Relaxed surfaces of NiPt2Hf3 (Cmcm)

Miller indices refer to the conventional cell with roughly a = 10.0 Å, b = 10.2 Å, c = 4.2 Å. A slab's termination, or an adsorbate's site, needn't be the most stable one. Unless it was free, the lattice is the bulk crystal's, which may come from another functional.

A (010) slab (18 Hf, 6 Ni and 12 Pt atoms), relaxed in r2SCAN:
36
Lattice="4.2278 0 0 0 9.9539 0 0 0 28.2289" pbc="T T F"
Hf 1.057 0 7.656
Hf 1.057 3.379 7.747
Hf 1.057 6.575 7.747
Pt 3.171 1.692 8.038
Pt 3.171 8.262 8.038
Ni 3.171 4.977 8.289
Ni 1.057 4.977 9.86
Pt 1.057 1.634 9.965
Pt 1.057 8.32 9.965
Hf 3.171 3.379 10.416
Hf 3.171 6.575 10.416
Hf 3.171 0 10.561
Hf 1.057 4.977 12.58
Hf 1.057 1.586 12.736
Hf 1.057 8.367 12.736
Pt 3.171 3.332 13.156
Pt 3.171 6.622 13.156
Ni 3.171 0 13.288
Ni 1.057 0 14.941
Pt 1.057 3.332 15.073
Pt 1.057 6.622 15.073
Hf 3.171 1.586 15.493
Hf 3.171 8.367 15.493
Hf 3.171 4.977 15.649
Hf 1.057 0 17.668
Hf 1.057 3.379 17.813
Hf 1.057 6.575 17.813
Pt 3.171 1.634 18.264
Pt 3.171 8.32 18.264
Ni 3.171 4.977 18.369
Ni 1.057 4.977 19.94
Pt 1.057 1.692 20.19
Pt 1.057 8.262 20.19
Hf 3.171 3.379 20.482
Hf 3.171 6.575 20.482
Hf 3.171 0 20.573

A (311) slab (30 Hf, 10 Ni and 20 Pt atoms), relaxed in r2SCAN:
60
Lattice="8.2719 0 0 4.0722 10.218 0 0 0 25.9668" pbc="T T F"
Pt 3.102 1.594 7.62
Hf 8.973 2.98 7.654
Pt 11.353 8.403 7.663
Ni 7.276 5.098 7.779
Hf 4.941 6.38 7.765
Hf 8.87 9.667 7.754
Pt 7.324 0.957 8.223
Hf 5.624 3.059 8.246
Pt 3.18 4.367 8.203
Hf 9.623 6.395 8.244
Hf 5.548 9.734 8.334
Ni 7.226 7.674 8.408
Pt 9.269 4.113 10.014
Ni 5.154 7.631 9.992
Pt 5.158 0.694 10.055
Hf 2.747 2 10.187
Hf 6.867 5.552 10.185
Hf 11.061 8.878 10.233
Hf 3.546 5.514 10.638
Hf 7.666 2.011 10.72
Hf 7.527 8.877 10.704
Pt 5.298 3.407 10.885
Pt 9.402 6.809 10.899
Ni 5.159 10.142 10.874
Ni 7.252 0.029 12.574
Pt 3.002 3.338 12.576
Hf 4.738 8.097 12.624
Hf 8.82 4.56 12.716
Pt 7.156 6.744 12.671
Hf 4.843 1.295 12.762
Hf 1.268 1.315 13.205
Hf 5.445 4.732 13.342
Pt 3.027 6.084 13.296
Hf 9.635 8.268 13.251
Ni 7.131 2.581 13.392
Pt 7.182 9.49 13.391
Ni 5.025 2.687 15.093
Pt 9.053 6.02 15.068
Pt 4.885 9.421 15.082
Hf 6.717 0.6 15.247
Hf 2.657 3.952 15.263
Hf 6.637 7.314 15.329
Hf 7.394 3.951 15.733
Hf 3.364 0.61 15.78
Hf 3.317 7.277 15.782
Pt 0.953 1.916 15.911
Ni 5.029 5.197 15.974
Pt 9.186 8.715 15.953
Hf 4.635 3.094 17.632
Ni 2.957 5.154 17.559
Pt 7.058 1.654 17.743
Hf 8.832 6.434 17.722
Hf 4.559 9.77 17.721
Pt 7.003 8.462 17.764
Hf 1.314 3.161 18.212
Hf 5.242 6.449 18.202
Ni 11.179 7.73 18.188
Pt 3.009 1.017 18.347
Pt 7.102 4.425 18.304
Hf 9.482 9.849 18.312

A (100) slab (18 Hf, 6 Ni and 12 Pt atoms), relaxed in r2SCAN:
36
Lattice="4.2278 0 0 0 10.1546 0 0 0 28.245" pbc="T T F"
Pt 1.057 0.981 7.451
Pt 3.171 9.174 7.451
Hf 1.057 3.663 7.697
Hf 3.171 6.492 7.697
Hf 3.171 1.473 9.05
Ni 3.171 4.247 9.047
Ni 1.057 5.908 9.047
Hf 1.057 8.682 9.05
Pt 1.057 0.952 10.786
Hf 1.057 3.677 10.784
Hf 3.171 6.478 10.784
Pt 3.171 9.203 10.786
Hf 3.171 1.383 12.503
Pt 3.171 4.125 12.488
Pt 1.057 6.03 12.488
Hf 1.057 8.771 12.503
Ni 1.057 0.813 14.123
Hf 1.057 3.531 14.123
Hf 3.171 6.624 14.123
Ni 3.171 9.342 14.123
Hf 3.171 1.383 15.742
Hf 1.057 8.771 15.742
Pt 3.171 4.125 15.757
Pt 1.057 6.03 15.757
Pt 1.057 0.952 17.459
Hf 1.057 3.677 17.461
Hf 3.171 6.478 17.461
Pt 3.171 9.203 17.459
Hf 3.171 1.473 19.195
Ni 3.171 4.247 19.198
Ni 1.057 5.908 19.198
Hf 1.057 8.682 19.195
Hf 1.057 3.663 20.548
Hf 3.171 6.492 20.548
Pt 1.057 0.981 20.794
Pt 3.171 9.174 20.794

A (110) slab (12 Hf, 4 Ni and 8 Pt atoms), relaxed in r2SCAN:
24
Lattice="4.2278 0 0 0 7.1098 0 0 0 30.2288" pbc="T T F"
Pt 1.057 5.339 7.737
Hf 3.171 4.575 9.147
Hf 1.057 0.068 9.566
Pt 1.057 2.862 9.822
Ni 3.171 6.428 10.95
Hf 3.171 1.998 11.346
Hf 1.057 4.869 11.749
Ni 1.057 0.435 12.156
Pt 3.171 3.955 13.239
Hf 3.171 6.872 13.684
Hf 1.057 2.397 14.065
Pt 1.057 5.324 14.572
Pt 3.171 1.644 15.657
Hf 3.171 4.571 16.164
Hf 1.057 0.096 16.545
Pt 1.057 3.013 16.99
Ni 3.171 6.533 18.072
Hf 3.171 2.099 18.48
Hf 1.057 4.97 18.883
Ni 1.057 0.54 19.279
Pt 3.171 4.106 20.407
Hf 3.171 6.9 20.663
Hf 1.057 2.393 21.082
Pt 3.171 1.629 22.492
